Relaxed point defects in Bi2InLuS6 (Pmn21)

Each is one defect in a periodic cell, named by the atoms that it adds and removes. Nearby atoms may have rearranged, and its site needn't be the most stable one. Unless it was free, the lattice is the bulk crystal's, which may come from another functional.

Lu in place of one S atom (Bi12In6Lu7S35, charge +5), loosely relaxed in r2SCAN+rVV10:
60
Lattice="0 -9.5251 0 -11.7186 0 0 0 0 -13.0515" pbc="T T T"
In -5.861 -8.647 -12.655
S -9.763 -3.687 -12.735
S -5.858 -3.68 -12.739
S -1.968 -3.687 -12.727
In -9.338 -8.581 -12.151
In -2.383 -8.573 -12.145
S 0.001 -7.655 -11.915
S -7.628 -7.051 -11.469
S -4.098 -7.047 -11.465
Bi -7.767 -2.155 -10.901
Bi -3.954 -2.155 -10.912
Bi -0.003 -2.221 -10.599
S -5.863 -0.421 -10.329
S -9.769 -0.509 -10.129
S -1.958 -0.51 -10.128
S -9.807 -5.515 -9.36
S -1.913 -5.519 -9.36
S -5.858 -5.413 -9.221
Bi -7.779 -7.091 -8.584
Bi -3.941 -7.094 -8.583
Bi 0 -7.12 -8.46
S -0.002 -2.652 -8.057
S -7.79 -2.593 -8.043
S -3.928 -2.596 -8.047
Lu -9.703 -4.162 -7.087
Lu -2.018 -4.164 -7.089
Lu -5.86 -4.067 -6.963
S -9.791 -8.821 -6.853
S -1.926 -8.825 -6.855
S -5.86 -8.805 -6.831
S 0 -5.779 -6.196
S -7.83 -5.809 -6.148
S -3.888 -5.81 -6.149
In -11.716 -0.944 -6.115
In -7.783 -0.942 -6.059
In -3.933 -0.944 -6.066
S -9.795 -2.37 -5.114
S -1.915 -2.373 -5.116
S -5.855 -2.331 -4.997
Bi -9.665 -7.44 -4.589
Bi -2.053 -7.438 -4.6
Bi -5.857 -7.528 -4.389
S -11.713 -9.179 -3.8
S -7.833 -9.157 -3.764
S -3.876 -9.156 -3.77
S 0.001 -4.27 -2.811
S -7.789 -4.126 -2.836
S -3.926 -4.135 -2.841
Bi -1.952 -2.554 -2.388
Bi -9.764 -2.548 -2.378
Bi -5.851 -2.416 -2.225
S -9.76 -6.905 -1.532
S -5.864 -6.931 -1.518
S -1.968 -6.905 -1.536
Lu -0.007 -8.441 -1.386
Lu -7.782 -5.358 -0.457
Lu -3.94 -5.364 -0.46
Lu -0.01 -5.237 -0.352
S -7.89 -0.73 -0.272
S -3.829 -0.719 -0.274

Lu in place of one S atom (Bi12In6Lu7S35, charge -1), loosely relaxed in r2SCAN+rVV10:
60
Lattice="0 -9.5251 0 -11.7186 0 0 0 0 -13.0515" pbc="T T T"
S -5.864 -3.898 -12.651
S -9.658 -3.839 -12.694
S -2.077 -3.826 -12.714
In -5.849 -8.736 -12.613
Bi -11.714 -1.305 -12.535
In -9.615 -8.702 -12.186
In -2.084 -8.717 -12.159
S -7.7 -7.188 -11.561
S -3.997 -7.19 -11.564
S -11.715 -7.147 -11.554
Bi -7.885 -2 -10.763
Bi -3.836 -2.011 -10.763
S -5.859 -0.441 -10.208
S -9.478 -0.191 -9.873
S -2.248 -0.208 -9.855
S -9.725 -5.503 -9.297
S -1.988 -5.492 -9.303
S -5.861 -5.49 -9.218
Bi -7.828 -7.258 -8.735
Bi -3.892 -7.243 -8.735
Bi -0.001 -7.109 -8.706
S -11.717 -2.651 -8.179
S -7.766 -2.62 -7.973
S -3.959 -2.625 -7.974
Lu -9.793 -4.054 -7.049
Lu -1.928 -4.054 -7.049
Lu -5.866 -4.157 -6.932
S -9.77 -8.821 -6.83
S -5.862 -8.835 -6.809
S -1.953 -8.822 -6.83
S -7.861 -5.821 -6.179
S -3.861 -5.817 -6.183
S -0.003 -5.782 -6.23
In -0.001 -1.086 -6.221
In -7.789 -0.993 -5.959
In -3.935 -0.992 -5.965
S -9.792 -2.362 -5.011
S -5.859 -2.372 -4.955
S -1.924 -2.359 -5.018
Bi -9.692 -7.379 -4.635
Bi -2.03 -7.38 -4.636
Bi -5.859 -7.47 -4.449
S 0 -9.114 -3.922
S -7.84 -9.084 -3.762
S -3.877 -9.09 -3.762
S -7.758 -4.201 -2.808
S -3.961 -4.188 -2.811
S -11.717 -4.165 -2.73
Bi -9.774 -2.536 -2.045
Bi -1.933 -2.517 -2.049
Bi -5.855 -2.559 -1.947
Lu -0.004 -8.568 -1.476
S -5.868 -7.075 -1.547
S -9.818 -6.933 -1.512
S -1.907 -6.926 -1.525
Lu -7.77 -5.493 -0.53
Lu -3.962 -5.499 -0.541
Lu -0.012 -5.279 -0.316
S -3.96 -0.843 -0.251
S -7.755 -0.837 -0.245

Lu in place of one S atom (Bi12In6Lu7S35, charge -3), loosely relaxed in r2SCAN+rVV10:
60
Lattice="0 -9.5251 0 -11.7186 0 0 0 0 -13.0515" pbc="T T T"
S -5.825 -3.906 -12.657
S -2.053 -3.82 -12.75
In -5.837 -8.788 -12.594
Bi -11.648 -1.424 -12.361
In -2.06 -8.759 -12.206
In -9.613 -8.734 -12.165
S -9.578 -4.179 -12.197
S -7.677 -7.251 -11.568
S -3.967 -7.196 -11.585
S -0.005 -7.176 -11.558
Bi -7.879 -2.112 -10.856
Bi -3.808 -2.018 -10.808
S -5.839 -0.488 -10.221
S -9.43 -0.248 -9.868
S -2.209 -0.213 -9.883
S -5.87 -5.493 -9.26
S -1.976 -5.481 -9.316
S -9.73 -5.591 -9.235
Bi -7.818 -7.312 -8.755
Bi -3.894 -7.232 -8.768
Bi -0.022 -7.148 -8.737
S -0.008 -2.645 -8.195
S -7.766 -2.63 -8.017
S -3.95 -2.599 -7.977
Lu -9.787 -4.049 -7.054
Lu -1.934 -4.044 -7.064
Lu -5.868 -4.151 -6.982
S -9.752 -8.773 -6.837
S -5.86 -8.808 -6.793
S -1.98 -8.794 -6.833
S -7.832 -5.793 -6.179
S -3.882 -5.783 -6.248
S -0.022 -5.759 -6.224
In -11.683 -1.063 -6.224
In -7.803 -0.972 -5.988
In -3.953 -0.944 -5.98
S -9.78 -2.35 -5.079
S -5.872 -2.368 -4.992
S -1.921 -2.328 -5.036
Bi -9.673 -7.308 -4.63
Bi -2.037 -7.321 -4.636
Bi -5.853 -7.414 -4.348
S -0.032 -8.964 -4
S -3.879 -9.077 -3.751
S -7.841 -9.049 -3.766
S -3.989 -4.286 -2.858
S -7.854 -4.209 -2.754
S -11.681 -4.072 -2.695
Bi -1.939 -2.515 -2.17
Bi -5.969 -2.673 -2.05
Bi -10.152 -2.006 -1.906
Lu -11.704 -8.657 -1.497
S -5.871 -7.096 -1.508
S -9.828 -6.934 -1.53
S -1.855 -6.94 -1.522
Lu -3.926 -5.506 -0.56
Lu -7.801 -5.448 -0.487
Lu -11.619 -5.223 -0.3
S -7.751 -0.885 -0.278
S -3.934 -0.85 -0.242

Lu in place of one S atom (Bi12In6Lu7S35, charge +2, atomic moments summing to 0.7 μB), loosely relaxed in r2SCAN+rVV10:
60
Lattice="0 -9.5251 0 -11.7186 0 0 0 0 -13.0515" pbc="T T T"
S -5.869 -3.687 -12.663
In -9.714 -8.531 -12.643
In -2.019 -8.546 -12.645
In -5.863 -8.476 -12.491
S -9.764 -3.773 -12.538
S -1.977 -3.769 -12.535
S -0.008 -7.16 -11.628
S -7.853 -7.117 -11.534
S -3.875 -7.124 -11.531
Bi -3.937 -1.958 -10.961
Bi -7.789 -1.948 -10.962
Bi -0.006 -1.939 -10.893
S -9.781 -0.273 -10.259
S -1.954 -0.279 -10.259
S -5.865 -0.315 -10.189
S -9.845 -5.577 -9.275
S -1.874 -5.572 -9.261
S -5.855 -5.459 -9.294
Bi 0 -7.384 -9.011
Bi -7.792 -7.125 -8.618
Bi -3.923 -7.124 -8.616
S -0.007 -2.606 -8.062
S -7.81 -2.591 -8.025
S -3.899 -2.587 -8.013
Lu -9.726 -4.12 -7.109
Lu -1.996 -4.12 -7.089
Lu -5.855 -4.13 -6.987
S -9.74 -8.907 -6.828
S -1.985 -8.913 -6.816
S -5.865 -8.787 -6.821
S -7.827 -5.808 -6.186
S -3.893 -5.817 -6.174
In -7.731 -0.953 -6.065
In -0.001 -0.951 -6.107
In -3.997 -0.945 -6.063
S -11.713 -5.645 -5.864
S -9.85 -2.522 -4.97
S -5.856 -2.394 -5.001
S -1.841 -2.533 -4.947
Bi -9.726 -7.62 -4.453
Bi -1.988 -7.616 -4.445
Bi -5.862 -7.524 -4.394
Lu -11.691 -3.934 -3.973
S -11.713 -9.241 -3.769
S -7.79 -9.251 -3.737
S -3.929 -9.238 -3.732
S -7.815 -4.016 -2.716
S -3.913 -4.021 -2.714
Bi -5.86 -2.378 -2.083
Bi -9.804 -2.479 -1.79
Bi -1.907 -2.506 -1.813
S -9.843 -6.783 -1.595
S -1.91 -6.801 -1.583
S -5.868 -6.928 -1.524
Lu -7.794 -5.408 -0.492
Lu -3.947 -5.411 -0.485
Lu -0.022 -5.342 -0.425
S -0.002 -0.646 -0.273
S -3.967 -0.65 -0.241
S -7.759 -0.628 -0.246

Lu in place of one S atom (Bi12In6Lu7S35, charge +4, atomic moments summing to 0.5 μB), loosely relaxed in r2SCAN+rVV10:
60
Lattice="0 -9.5251 0 -11.7186 0 0 0 0 -13.0515" pbc="T T T"
S -5.865 -3.687 -12.707
In -9.737 -8.506 -12.591
In -1.995 -8.508 -12.591
S -9.783 -3.749 -12.597
S -1.943 -3.745 -12.602
In -5.869 -8.409 -12.518
S -7.852 -7.132 -11.553
S -3.882 -7.132 -11.554
S -0.009 -7.202 -11.511
Bi -7.81 -2.016 -10.912
Bi -3.909 -2.02 -10.91
Bi -0.002 -1.939 -10.847
S -5.859 -0.336 -10.333
S -9.749 -0.303 -10.25
S -1.98 -0.303 -10.25
S -9.826 -5.565 -9.301
S -1.896 -5.555 -9.289
S -5.86 -5.477 -9.308
Bi -0.004 -7.309 -8.849
Bi -7.796 -7.125 -8.582
Bi -3.925 -7.122 -8.594
S -7.784 -2.582 -8.058
S -0.009 -2.597 -8.06
S -3.924 -2.581 -8.043
Lu -9.706 -4.104 -7.147
Lu -2.014 -4.108 -7.119
Lu -5.856 -4.164 -6.998
S -5.867 -8.807 -6.851
S -9.745 -8.922 -6.816
S -1.979 -8.928 -6.809
S -7.832 -5.814 -6.178
S -3.892 -5.826 -6.172
In -7.73 -0.965 -6.082
In -4.002 -0.954 -6.081
In -0.003 -0.973 -6.085
S -11.711 -5.662 -5.943
S -9.87 -2.572 -4.951
S -5.859 -2.41 -5.022
S -1.821 -2.59 -4.922
Bi -9.736 -7.647 -4.447
Bi -5.863 -7.553 -4.433
Bi -1.983 -7.637 -4.45
Lu -11.69 -4.011 -4.022
S -7.802 -9.284 -3.754
S -3.919 -9.27 -3.751
S 0.001 -9.263 -3.757
S -7.873 -3.948 -2.709
S -3.861 -3.935 -2.708
Bi -5.868 -2.37 -2.122
Bi -9.669 -2.254 -1.685
Bi -2.061 -2.247 -1.694
S -5.864 -6.94 -1.559
S -9.855 -6.777 -1.581
S -1.884 -6.786 -1.58
Lu -7.788 -5.402 -0.513
Lu -3.938 -5.401 -0.513
Lu -0.012 -5.451 -0.303
S -7.871 -0.684 -0.301
S -3.854 -0.697 -0.298
S -0.005 -0.624 -0.247

Bi in place of one S atom (Bi13In6Lu6S35, charge -1), relaxed in r2SCAN+rVV10:
60
Lattice="0 -9.5251 0 -11.7186 0 0 0 0 -13.0515" pbc="T T T"
S -9.732 -3.971 -12.728
S -5.866 -3.964 -12.704
S -1.976 -3.962 -12.73
In -5.85 -8.811 -12.545
In -9.642 -8.634 -12.454
In -2.056 -8.645 -12.479
S -7.735 -7.299 -11.472
S -3.963 -7.31 -11.487
S -0.001 -7.287 -11.472
Bi -11.715 -2.257 -11.176
Bi -7.824 -2.198 -10.989
Bi -3.891 -2.211 -11
S -9.773 -0.577 -10.311
S -5.853 -0.573 -10.293
S -1.954 -0.587 -10.326
S -9.747 -5.257 -9.294
S -5.855 -5.264 -9.271
S -1.966 -5.252 -9.294
Bi 0 -6.895 -8.633
Bi -7.81 -6.918 -8.529
Bi -3.906 -6.913 -8.535
S -11.716 -2.374 -7.964
S -7.812 -2.407 -7.997
S -3.904 -2.409 -7.997
Lu -9.786 -3.874 -6.993
Lu -5.859 -3.878 -6.974
Lu -1.931 -3.87 -6.992
S -9.747 -8.622 -6.84
S -5.857 -8.598 -6.818
S -1.97 -8.63 -6.847
S -11.717 -5.589 -6.192
S -7.812 -5.584 -6.174
S -3.901 -5.584 -6.175
In -11.716 -0.794 -6.016
In -7.797 -0.768 -6.019
In -3.923 -0.775 -6.019
S -9.743 -2.188 -4.954
S -5.862 -2.174 -4.966
S -1.964 -2.187 -4.953
Bi -1.972 -7.277 -4.461
Bi -9.745 -7.265 -4.445
Bi -5.857 -7.284 -4.344
S -7.821 -8.955 -3.783
S -3.891 -8.967 -3.786
S -11.716 -8.916 -3.839
S -7.693 -4.458 -2.853
S -4.045 -4.394 -2.843
S -11.717 -4.335 -2.829
Bi -9.724 -2.728 -2.181
Bi -1.981 -2.694 -2.167
Bi -5.876 -2.691 -2.075
S -5.849 -7.183 -1.469
S -9.754 -7.042 -1.521
S -1.97 -7.025 -1.532
Bi -11.701 -0.712 -0.735
Lu -7.793 -5.641 -0.485
Lu -3.925 -5.625 -0.489
Lu 0 -5.617 -0.464
S -3.961 -0.952 -0.34
S -7.766 -0.914 -0.31

Bi in place of one Lu atom (Bi13In6Lu5S36, charge +2), relaxed in r2SCAN+rVV10:
60
Lattice="0 -9.5251 0 -11.7186 0 0 0 0 -13.0515" pbc="T T T"
S -9.748 -3.879 -12.714
S -5.85 -3.85 -12.688
S -1.932 -3.873 -12.72
In -1.973 -8.726 -12.568
In -9.748 -8.723 -12.549
In -5.862 -8.673 -12.548
S -7.828 -7.307 -11.519
S -3.9 -7.321 -11.513
S -0.01 -7.278 -11.538
Bi -11.711 -2.154 -10.957
Bi -7.818 -2.149 -10.96
Bi -3.89 -2.138 -10.948
S -9.783 -0.489 -10.292
S -5.856 -0.51 -10.317
S -1.917 -0.473 -10.303
S -9.78 -5.323 -9.328
S -5.867 -5.303 -9.321
S -1.959 -5.319 -9.33
Bi -7.814 -6.958 -8.607
Bi -3.923 -6.952 -8.605
Bi -0.013 -6.956 -8.577
S -7.819 -2.441 -8.025
S -3.916 -2.442 -8.027
S -0.008 -2.449 -8.028
Lu -9.762 -3.939 -7.033
Lu -5.868 -3.949 -7.016
Lu -1.972 -3.938 -7.036
S -9.772 -8.714 -6.871
S -1.962 -8.711 -6.87
S -5.869 -8.701 -6.827
S -0.008 -5.65 -6.216
S -7.818 -5.644 -6.2
S -3.914 -5.641 -6.198
In -7.817 -0.859 -5.998
In -3.916 -0.859 -5.998
In -0.008 -0.871 -6.004
S -9.786 -2.287 -4.963
S -5.862 -2.252 -4.976
S -1.941 -2.29 -4.963
Bi -9.784 -7.373 -4.57
Bi -1.951 -7.372 -4.568
Bi -5.871 -7.372 -4.479
S -7.847 -9.002 -3.764
S -3.886 -9.002 -3.771
S -0.005 -9.011 -3.809
S -11.709 -4.2 -2.787
S -7.812 -4.21 -2.762
S -3.893 -4.212 -2.754
Bi -5.85 -2.567 -2.112
Bi -9.709 -2.494 -2.093
Bi -1.992 -2.493 -2.092
S -9.746 -7.078 -1.525
S -5.841 -7.06 -1.502
S -1.943 -7.066 -1.52
Bi -11.699 -5.616 -0.544
Lu -7.751 -5.56 -0.446
Lu -3.933 -5.555 -0.43
S -7.822 -0.853 -0.324
S -3.882 -0.856 -0.327
S -11.707 -0.844 -0.316

Bi in place of one Lu atom (Bi13In6Lu5S36, charge +1, atomic moments summing to 0.7 μB), relaxed in r2SCAN+rVV10:
60
Lattice="0 -9.5251 0 -11.7186 0 0 0 0 -13.0515" pbc="T T T"
S -5.855 -3.861 -12.705
S -9.702 -3.829 -12.715
S -1.996 -3.821 -12.714
In -1.977 -8.716 -12.555
In -9.736 -8.72 -12.542
In -5.859 -8.655 -12.544
S -7.824 -7.285 -11.513
S -3.895 -7.292 -11.508
S 0 -7.341 -11.497
Bi -11.709 -2.171 -10.986
Bi -7.803 -2.15 -10.974
Bi -3.906 -2.138 -10.966
S -9.776 -0.509 -10.299
S -5.859 -0.481 -10.31
S -1.927 -0.5 -10.31
S -9.781 -5.326 -9.322
S -5.864 -5.309 -9.316
S -1.948 -5.325 -9.322
Bi -7.815 -6.962 -8.612
Bi -3.916 -6.961 -8.612
Bi -0.007 -6.969 -8.566
S -7.813 -2.452 -8.032
S -3.919 -2.451 -8.033
S -0.006 -2.458 -8.038
Lu -5.866 -3.953 -7.008
Lu -9.765 -3.941 -7.027
Lu -1.967 -3.941 -7.028
S -9.772 -8.71 -6.868
S -1.958 -8.708 -6.867
S -5.865 -8.702 -6.839
S -7.82 -5.649 -6.199
S -3.91 -5.648 -6.198
S -0.006 -5.642 -6.196
In -7.815 -0.862 -6.009
In -3.915 -0.863 -6.007
In -0.006 -0.875 -6.01
S -9.776 -2.275 -4.977
S -5.862 -2.258 -4.98
S -1.947 -2.276 -4.976
Bi -9.774 -7.382 -4.539
Bi -5.865 -7.381 -4.477
Bi -1.954 -7.38 -4.541
S -7.829 -9.02 -3.779
S -3.894 -9.018 -3.78
S -0.003 -9.02 -3.803
S -11.715 -4.16 -2.795
S -7.814 -4.207 -2.775
S -3.896 -4.206 -2.768
Bi -5.854 -2.563 -2.108
Bi -9.715 -2.493 -2.074
Bi -1.992 -2.492 -2.072
S -9.73 -7.098 -1.524
S -5.848 -7.051 -1.506
S -1.973 -7.091 -1.521
Bi -11.71 -5.621 -0.523
Lu -7.778 -5.558 -0.463
Lu -3.924 -5.551 -0.449
S -11.711 -0.848 -0.324
S -7.803 -0.833 -0.324
S -3.906 -0.831 -0.323

Bi in place of one In atom (Bi13In5Lu6S36, charge +2), relaxed in r2SCAN+rVV10:
60
Lattice="0 -9.5251 0 -11.7186 0 0 0 0 -13.0515" pbc="T T T"
S -9.762 -3.901 -12.704
S -5.85 -3.886 -12.729
S -1.947 -3.902 -12.699
In -5.853 -8.685 -12.556
In -9.749 -8.681 -12.538
In -1.957 -8.682 -12.531
S -11.714 -7.299 -11.523
S -7.803 -7.284 -11.525
S -3.903 -7.276 -11.524
Bi -3.91 -2.152 -10.985
Bi -11.709 -2.142 -11.041
Bi -7.798 -2.149 -10.99
S -9.764 -0.513 -10.306
S -5.853 -0.498 -10.31
S -1.941 -0.516 -10.302
S -9.789 -5.294 -9.331
S -5.872 -5.291 -9.32
S -1.942 -5.287 -9.325
Bi -7.813 -6.945 -8.661
Bi -3.925 -6.94 -8.666
Bi -0.011 -6.951 -8.647
S -0.009 -2.508 -8.064
S -7.83 -2.477 -8.027
S -3.905 -2.487 -8.024
Lu -9.748 -4.015 -7
Lu -1.984 -4.008 -6.989
Lu -5.876 -3.942 -6.991
S -9.726 -8.67 -6.87
S -5.87 -8.668 -6.893
S -2.009 -8.657 -6.856
S -7.823 -5.67 -6.183
S -3.914 -5.677 -6.193
S -0.005 -5.676 -6.192
In -7.772 -0.847 -6.056
In -3.963 -0.836 -6.059
Bi -0.002 -0.841 -6.015
S -9.761 -2.27 -4.989
S -1.965 -2.255 -4.989
S -5.86 -2.242 -4.982
Bi -5.87 -7.392 -4.46
Bi -9.724 -7.334 -4.415
Bi -2.006 -7.322 -4.43
S -7.819 -9.049 -3.803
S -3.907 -9.034 -3.81
S -0.007 -8.992 -3.726
S -7.817 -4.188 -2.798
S -3.886 -4.179 -2.801
S 0 -4.202 -2.772
Bi -5.854 -2.545 -2.058
Bi -9.766 -2.57 -2.001
Bi -1.94 -2.564 -1.983
S -9.767 -7.079 -1.521
S -5.859 -7.079 -1.526
S -1.952 -7.088 -1.517
Lu -7.798 -5.572 -0.512
Lu -3.922 -5.575 -0.514
Lu -0.002 -5.586 -0.491
S -11.711 -0.836 -0.332
S -7.81 -0.839 -0.321
S -3.892 -0.838 -0.315

In in place of one S atom (Bi12In7Lu6S35, charge +1), relaxed in r2SCAN+rVV10:
60
Lattice="0 -9.5251 0 -11.7186 0 0 0 0 -13.0515" pbc="T T T"
S -9.813 -3.752 -12.691
S -1.893 -3.756 -12.717
S -5.857 -3.733 -12.705
In -9.728 -8.502 -12.551
In -5.875 -8.488 -12.539
In -1.997 -8.489 -12.533
S -0.005 -7.113 -11.59
S -7.818 -7.116 -11.53
S -3.931 -7.122 -11.539
Bi -7.793 -2.005 -11.013
Bi -3.903 -2.002 -10.978
Bi -11.704 -2.01 -10.929
S -9.75 -0.353 -10.283
S -5.843 -0.366 -10.263
S -1.953 -0.35 -10.271
S -9.793 -5.503 -9.331
S -5.883 -5.454 -9.279
S -1.979 -5.502 -9.34
Bi -0.029 -7.167 -8.688
Bi -7.83 -7.111 -8.622
Bi -3.942 -7.115 -8.615
S -0.021 -2.603 -8.098
S -7.829 -2.586 -8.034
S -3.927 -2.582 -8.031
Lu -9.767 -4.098 -7.094
Lu -1.989 -4.102 -7.097
Lu -5.881 -4.109 -6.99
S -9.791 -8.914 -6.826
S -5.883 -8.852 -6.835
S -1.985 -8.918 -6.819
S -0.026 -5.86 -6.284
S -7.848 -5.803 -6.185
S -3.914 -5.799 -6.189
In -7.816 -1.004 -6.023
In -3.953 -1.007 -6.014
In -0.024 -1.013 -6.046
S -9.939 -2.547 -4.953
S -5.882 -2.403 -4.986
S -1.816 -2.556 -4.943
Bi -1.976 -7.553 -4.467
Bi -9.792 -7.544 -4.475
Bi -5.885 -7.542 -4.48
S -7.839 -9.202 -3.767
S -3.915 -9.218 -3.753
In -0.024 -4.375 -3.805
S -0.019 -9.185 -3.75
S -7.93 -3.987 -2.723
S -3.84 -3.95 -2.719
Bi -5.919 -2.423 -2.098
Bi -9.959 -2.286 -1.881
Bi -1.906 -2.244 -1.856
S -9.75 -6.923 -1.571
S -5.86 -6.925 -1.566
S -1.962 -6.925 -1.566
Lu -11.706 -5.48 -0.538
Lu -7.79 -5.416 -0.531
Lu -3.92 -5.422 -0.544
S -7.771 -0.655 -0.28
S -3.877 -0.677 -0.283
S -11.711 -0.634 -0.259

In in place of one S atom (Bi12In7Lu6S35, charge +3), loosely relaxed in r2SCAN+rVV10:
60
Lattice="0 -9.5251 0 -11.7186 0 0 0 0 -13.0515" pbc="T T T"
S -9.812 -3.826 -12.723
S -5.859 -3.778 -12.728
S -1.901 -3.827 -12.724
In -9.74 -8.597 -12.546
In -1.982 -8.598 -12.543
In -5.864 -8.471 -12.493
S -7.844 -7.201 -11.521
S -3.884 -7.2 -11.524
S -0.003 -7.187 -11.536
Bi -7.827 -2.122 -10.922
Bi -3.894 -2.128 -10.924
Bi 0.001 -2.055 -10.888
S -5.858 -0.453 -10.378
S -9.752 -0.407 -10.271
S -1.971 -0.411 -10.273
S -9.794 -5.402 -9.281
S -5.861 -5.407 -9.303
S -1.93 -5.4 -9.283
Bi -0.003 -7.096 -8.847
Bi -7.81 -7.038 -8.552
Bi -3.915 -7.038 -8.561
S -0.003 -2.555 -8.042
S -7.812 -2.539 -8.049
S -3.911 -2.535 -8.046
Lu -5.861 -4.076 -7
Lu -9.744 -4.022 -7.009
Lu -1.982 -4.023 -7.009
S -5.866 -8.763 -6.87
S -9.763 -8.821 -6.841
S -1.976 -8.823 -6.833
S -7.821 -5.736 -6.16
S -3.908 -5.742 -6.164
In -7.777 -0.911 -6.079
In -3.956 -0.911 -6.076
In -0.011 -0.903 -6.081
S -0.006 -5.594 -5.903
S -5.863 -2.337 -5.028
S -9.88 -2.405 -4.93
S -1.843 -2.411 -4.926
Bi -9.753 -7.548 -4.457
Bi -1.976 -7.543 -4.453
Bi -5.867 -7.529 -4.444
S -7.816 -9.217 -3.772
S -3.914 -9.21 -3.771
S -0.004 -9.156 -3.768
In -0.002 -3.972 -3.81
S -7.846 -4.044 -2.74
S -3.866 -4.034 -2.745
Bi -5.855 -2.453 -2.143
Bi -9.592 -2.272 -1.787
Bi -2.119 -2.267 -1.783
S -9.776 -6.972 -1.545
S -5.86 -7.029 -1.539
S -1.946 -6.977 -1.543
Lu -0.001 -5.554 -0.509
Lu -7.789 -5.486 -0.51
Lu -3.928 -5.484 -0.513
S -7.865 -0.79 -0.319
S -3.844 -0.798 -0.317
S -0.001 -0.718 -0.256

In in place of one S atom (Bi12In7Lu6S35, charge +5), loosely relaxed in r2SCAN+rVV10:
60
Lattice="0 -9.5251 0 -11.7186 0 0 0 0 -13.0515" pbc="T T T"
S -9.771 -3.621 -12.686
S -5.856 -3.622 -12.691
S -1.938 -3.627 -12.675
In -5.862 -8.602 -12.639
In -9.323 -8.533 -12.279
In -2.399 -8.539 -12.283
S -0.006 -7.691 -12.086
S -7.631 -7.031 -11.452
S -4.09 -7.039 -11.45
Bi -7.766 -2.084 -10.889
Bi -3.948 -2.087 -10.89
Bi 0 -2.089 -10.648
S -5.859 -0.364 -10.287
S -9.748 -0.4 -10.159
S -1.969 -0.403 -10.159
S -9.815 -5.594 -9.354
S -1.914 -5.598 -9.351
S -5.858 -5.494 -9.185
Bi -7.789 -7.174 -8.601
Bi -3.935 -7.18 -8.594
Bi -0.004 -7.179 -8.429
S -0.004 -2.716 -8.118
S -7.787 -2.643 -8.035
S -3.94 -2.648 -8.037
Lu -9.7 -4.215 -7.092
Lu -2.026 -4.217 -7.093
Lu -5.866 -4.131 -6.943
S -9.818 -8.903 -6.828
S -5.864 -8.857 -6.788
S -1.907 -8.913 -6.832
S -0.004 -5.816 -6.179
In -0.001 -1.057 -6.158
S -7.853 -5.882 -6.13
S -3.874 -5.883 -6.132
In -7.774 -1.01 -6.036
In -3.947 -1.009 -6.043
S -9.804 -2.42 -5.104
S -1.913 -2.425 -5.104
S -5.856 -2.4 -4.979
Bi -9.66 -7.511 -4.6
Bi -2.061 -7.513 -4.604
Bi -5.861 -7.564 -4.353
S -7.833 -9.204 -3.741
S -3.886 -9.204 -3.745
S 0.001 -9.277 -3.612
S -11.709 -4.237 -2.766
S -7.793 -4.091 -2.79
S -3.925 -4.104 -2.781
Bi -1.944 -2.516 -2.352
Bi -9.763 -2.501 -2.336
Bi -5.854 -2.382 -2.218
S -9.65 -6.84 -1.551
S -2.066 -6.819 -1.581
In -0.007 -8.12 -1.545
S -5.854 -6.866 -1.483
Lu -7.771 -5.293 -0.404
Lu -3.935 -5.296 -0.388
Lu -11.714 -5.192 -0.32
S -7.848 -0.711 -0.274
S -3.874 -0.714 -0.276

In in place of one S atom (Bi12In7Lu6S35, charge -1), relaxed in r2SCAN+rVV10:
60
Lattice="0 -9.5251 0 -11.7186 0 0 0 0 -13.0515" pbc="T T T"
S -9.798 -3.853 -12.681
S -5.894 -3.829 -12.685
In -1.991 -8.662 -12.598
In -9.783 -8.646 -12.591
S -2.003 -3.872 -12.625
In -5.894 -8.634 -12.491
S -0.026 -7.2 -11.6
S -7.853 -7.223 -11.501
S -3.921 -7.242 -11.502
Bi -7.832 -2.068 -11.01
Bi -3.95 -2.07 -10.997
Bi -0.022 -2.087 -11.013
S -9.807 -0.432 -10.306
S -1.97 -0.441 -10.31
S -5.898 -0.439 -10.209
S -9.758 -5.382 -9.339
S -1.964 -5.387 -9.335
S -5.853 -5.34 -9.293
Bi -11.714 -7.057 -8.686
Bi -7.807 -7.009 -8.621
Bi -3.911 -7.016 -8.628
S -0.003 -2.498 -8.072
S -7.801 -2.478 -8.026
S -3.906 -2.47 -8.001
Lu -9.748 -3.977 -7.081
Lu -1.971 -3.987 -7.071
Lu -5.861 -3.986 -6.993
S -1.949 -8.77 -6.856
S -9.764 -8.729 -6.872
S -5.853 -8.72 -6.818
S -11.716 -5.73 -6.307
S -7.821 -5.674 -6.201
S -3.893 -5.677 -6.203
In -11.702 -0.868 -6.057
In -7.811 -0.859 -6.015
In -3.896 -0.882 -5.986
S -1.818 -2.395 -4.971
S -9.796 -2.323 -5.023
S -5.858 -2.283 -4.985
Bi -9.784 -7.363 -4.44
Bi -5.851 -7.428 -4.424
Bi -1.936 -7.388 -4.441
S -7.805 -9.052 -3.763
S -11.708 -9.037 -3.793
S -3.896 -9.092 -3.745
In -0.068 -4.585 -3.543
S -7.786 -4.227 -2.787
S -4.007 -4.221 -2.769
Bi -9.84 -2.671 -2.123
Bi -5.898 -2.536 -2.112
Bi -1.942 -2.705 -2.043
S -9.798 -6.988 -1.532
S -5.892 -7.036 -1.484
S -1.992 -6.997 -1.525
Lu -7.832 -5.521 -0.468
Lu -3.961 -5.531 -0.463
Lu -0.041 -5.489 -0.502
S -3.998 -0.756 -0.26
S -0.027 -0.773 -0.327
S -7.798 -0.744 -0.266
